Relaxed structures: PtTeSe on HfSe2

In the stack, the two sheets are strained by up to about 3% to share a cell.

The stack (Hf7Pt7Se21Te7), relaxed in r2SCAN+rVV10:
42
Lattice="10.0347 0 0 5.0173 8.6903 0 0 0 23.2476" pbc="T T F"
Se 4.3 0.826 7.016
Se 10.752 2.068 7.016
Se 7.168 3.312 7.017
Se 3.582 4.553 7.016
Se 10.034 5.793 7.017
Se 6.45 7.035 7.015
Se 12.903 8.277 7.016
Hf 0 -0.001 8.561
Hf 6.451 1.24 8.558
Hf 2.866 2.484 8.559
Hf 9.319 3.724 8.558
Hf 5.735 4.967 8.559
Hf 12.185 6.207 8.558
Hf 8.6 7.449 8.559
Se 2.152 0.409 10.101
Se 8.603 1.66 10.096
Se 5.014 2.895 10.084
Se 11.466 4.136 10.103
Se 7.881 5.383 10.101
Se 4.299 6.622 10.103
Se 10.758 7.862 10.095
Se 8.191 0.577 13.501
Se 1.741 1.831 13.497
Se 5.331 3.069 13.511
Se 8.916 4.306 13.497
Se 12.494 5.551 13.495
Se 6.048 6.791 13.494
Se 9.623 8.033 13.501
Pt 0.311 0.169 14.825
Pt 3.892 1.412 14.828
Pt 7.48 2.652 14.828
Pt 11.062 3.894 14.827
Pt 4.611 5.138 14.827
Pt 8.193 6.377 14.827
Pt 11.778 7.617 14.827
Te 6.044 0.997 16.27
Te 9.63 2.239 16.271
Te 3.177 3.482 16.271
Te 6.761 4.721 16.27
Te 10.343 5.963 16.273
Te 13.928 7.207 16.27
Te 7.477 8.445 16.269
